Relaxed structures from a DFT study of the aqueous cleavage of the Ge-Si bond of Ge(OH)3-SiH3 (a cluster model of SiGe) by OH⁻; 3 further explicit waters

They can include metastable forms and fragments. Learned potentials proposed many of the starting structures.

The products' complex (1 Ge, 13 H, 7 O and 1 Si atoms, charge -1, singlet), relaxed in B3LYP-D4 in a continuum of water:
22
pbc="F F F"
O -1.073 -0.786 1.274
Ge 0.582 -1.356 0.912
O 1.387 -1.801 2.468
O 0.17 -2.882 0.046
Si -1.979 0.535 -1.809
O 1.619 -0.285 0.059
O 1.861 -0.621 -2.555
O -0.981 1.868 1.986
O 1.291 2.254 0.546
H -1.073 0.161 1.562
H 0.824 -2.378 3.009
H 0.966 -3.353 -0.246
H -1.041 1.503 -1.198
H -2.411 1.051 -3.134
H -3.175 0.372 -0.947
H -1.31 -0.773 -1.999
H 1.428 1.271 0.333
H 1.028 -1.008 -2.86
H -0.147 2.092 1.494
H -0.761 1.983 2.922
H 1.74 -0.512 -1.563
H 1.054 2.665 -0.298

An intermediate (1 Ge, 13 H, 7 O and 1 Si atoms, charge -1, singlet), relaxed in B3LYP-D4 in a continuum of water:
22
pbc="F F F"
O 0.529 -2.929 -0.582
Ge 0.205 -1.177 -0.153
O -1.591 -0.866 0.155
O 0.288 -1.535 1.791
Si 2.046 0.372 -0.081
O -0.375 0.969 2.796
O -0.422 1.935 -2.208
O -1.71 1.879 0.32
O -0.119 -0.744 -2.013
H 0.648 -3.437 0.236
H -1.795 -1.131 1.066
H 1.185 -1.772 2.069
H 1.582 1.723 0.319
H 2.721 0.474 -1.401
H 3.036 -0.099 0.924
H -0.748 1.388 1.996
H -1.047 2.14 -2.918
H -0.344 0.939 -2.208
H -1.24 2.089 -0.517
H -1.801 0.898 0.26
H -0.92 -1.177 -2.347
H -0.128 0.059 2.496

An intermediate (1 Ge, 13 H, 7 O and 1 Si atoms, charge -1, singlet), relaxed in B3LYP-D4 in a continuum of water:
22
pbc="F F F"
O -0.796 -1.46 1.24
Ge 0.631 -1.689 0.208
O 2.149 -1.731 1.112
O 0.57 -3.34 -0.457
Si -2.207 0.129 -2.301
O 0.737 -0.42 -1.038
O -1.61 1.152 1.18
O 2.638 0.726 2.192
O 0.949 1.917 0.38
H -1.101 -0.513 1.248
H 2.363 -0.853 1.524
H -0.241 -3.501 -0.967
H -2.541 0.99 -3.514
H -3.262 -0.949 -2.527
H -3.013 0.946 -1.282
H -0.167 -0.284 -1.511
H 0.945 1.166 -0.264
H -2.111 1.148 0.343
H 2.104 1.273 1.567
H 3.555 1.01 2.057
H -0.752 1.571 0.942
H 1.161 2.713 -0.131
